Relaxed surfaces of HoAu3Ga7 (R-3c)

Miller indices refer to the conventional cell with roughly a = 8.0 Å, c = 21.0 Å. A slab's termination, or an adsorbate's site, needn't be the most stable one. Unless it was free, the lattice is the bulk crystal's, which may come from another functional.

A (02-21) slab (36 Au, 84 Ga and 12 Ho atoms), relaxed in r2SCAN+rVV10:
132
Lattice="14.4977 0 0 4.5468 15.5884 0 0 0 25.7362" pbc="T T F"
Ga 3.073 0.729 7.919
Ga 7.957 1.786 7.872
Ga 9.831 11.823 7.992
Ga 5.09 9.843 8.057
Ho 4.583 15.404 8.139
Ga 10.172 6.932 8.288
Au 5.292 12.469 8.307
Au 9.191 9.333 8.397
Ga 17.249 12.767 8.41
Ga 9.369 14.241 8.412
Au 5.649 1.101 8.599
Ga 15.3 5.084 8.633
Ga 5.14 7.213 8.631
Ga 12.113 14.783 8.63
Au 3.405 5.378 8.817
Ga 12.094 1.768 8.927
Ga 7.627 7.321 8.993
Au 9.784 2.833 9.145
Ga 5.2 3.565 9.103
Au 11.83 10.524 9.059
Ga 7.399 11.154 9.219
Ga 14.225 9.566 9.313
Ga 6.921 14.132 9.368
Ga 14.399 2.772 9.486
Ga 16.541 10.531 9.482
Ho 12.1 4.915 9.557
Ho 14.278 12.738 9.595
Ga 9.69 0.242 9.701
Ga 11.994 8.029 9.709
Au 16.619 14.888 9.741
Ga 9.014 5.127 9.769
Au 14.33 7.067 9.964
Ga 11.266 12.797 10.193
Au 1.643 0.997 10.309
Ga 2.437 3.498 10.312
Au 3.866 8.804 10.384
Ga 4.503 11.296 10.479
Au 6.583 5.172 10.615
Ga 4.129 1.413 10.676
Ga 2.283 6.865 10.742
Ga 6.433 9.063 10.666
Au 8.725 12.967 10.768
Ga 4.421 14.781 11.048
Ho 7.316 2.117 11.163
Ho 9.503 9.879 11.243
Ga 16.839 12.778 11.322
Ga 14.663 4.91 11.417
Au 10.432 6.85 11.409
Au 12.647 14.659 11.483
Ga 10.37 2.769 11.581
Ga 12.549 10.715 11.58
Au 12.877 3.119 11.873
Ga 7.907 7.107 11.935
Ga 10.139 14.879 11.904
Ga 12.104 0.604 11.994
Ga 4.757 3.864 11.969
Au 15.116 10.944 11.971
Ga 14.384 8.455 12.145
Ga 6.94 11.593 12.076
Ga 14.764 1.554 12.463
Au 2.489 4.92 12.526
Ga 16.968 9.267 12.539
Au 4.645 12.666 12.597
Ga 12.28 5.595 12.775
Ga 14.556 13.453 12.766
Ho 4.761 7.069 12.868
Ho 7.035 14.863 12.868
Ga 9.464 0.684 12.97
Ga 11.74 8.542 12.961
Au 4.878 1.471 13.139
Ga 7.052 4.87 13.197
Au 7.033 9.217 13.21
Ga 9.256 12.584 13.273
Ga 9.636 5.682 13.592
Ga 2.583 2.544 13.661
Ga 11.916 13.533 13.742
Au 8.904 3.194 13.765
Ga 16.113 7.031 13.802
Ga 4.765 10.274 13.767
Ga 18.427 14.846 13.833
Au 11.143 11.019 13.863
Ga 11.471 3.422 14.156
Ga 13.65 11.368 14.155
Au 13.588 7.287 14.328
Ga 9.357 9.227 14.319
Au 15.92 15.066 14.253
Ga 7.181 1.359 14.415
Ho 14.517 4.258 14.493
Ho 16.704 12.02 14.573
Ga 9.648 14.944 14.688
Au 0.797 1.17 14.968
Ga 7.24 7.272 14.994
Ga 3.089 5.075 15.07
Au 2.939 8.966 15.122
Ga 5.393 12.724 15.061
Ga 5.019 2.842 15.257
Au 5.656 5.333 15.353
Ga 7.085 10.639 15.424
Au 7.879 13.14 15.427
Ga 12.754 1.34 15.543
Au 9.69 7.07 15.772
Ga 12.026 6.108 16.027
Ga 15.006 9.011 15.968
Ga 14.33 13.895 16.035
Au 11.948 14.837 15.995
Ho 9.742 1.399 16.141
Ho 11.92 9.222 16.179
Ga 7.479 3.606 16.254
Ga 9.621 11.365 16.25
Ga 2.601 0.006 16.368
Ga 9.795 4.572 16.423
Ga 2.123 2.983 16.518
Ga 4.322 10.573 16.633
Au 14.236 11.304 16.591
Au 12.19 3.613 16.678
Ga 16.393 6.816 16.744
Ga 11.926 12.369 16.809
Au 6.117 8.759 16.92
Ga 4.382 6.924 17.106
Ga 8.72 9.053 17.104
Au 3.874 13.036 17.137
Ga 16.453 14.942 17.106
Ga 6.771 1.37 17.327
Au 14.829 4.804 17.339
Ga 4.7 15.484 17.324
Au 4.23 1.668 17.429
Ga 13.848 7.205 17.448
Ho 9.486 14.321 17.597
Ga 14.189 2.314 17.744
Ga 4.432 4.294 17.679
Ga 6.449 13.408 17.818
Ga 16.063 12.351 17.864
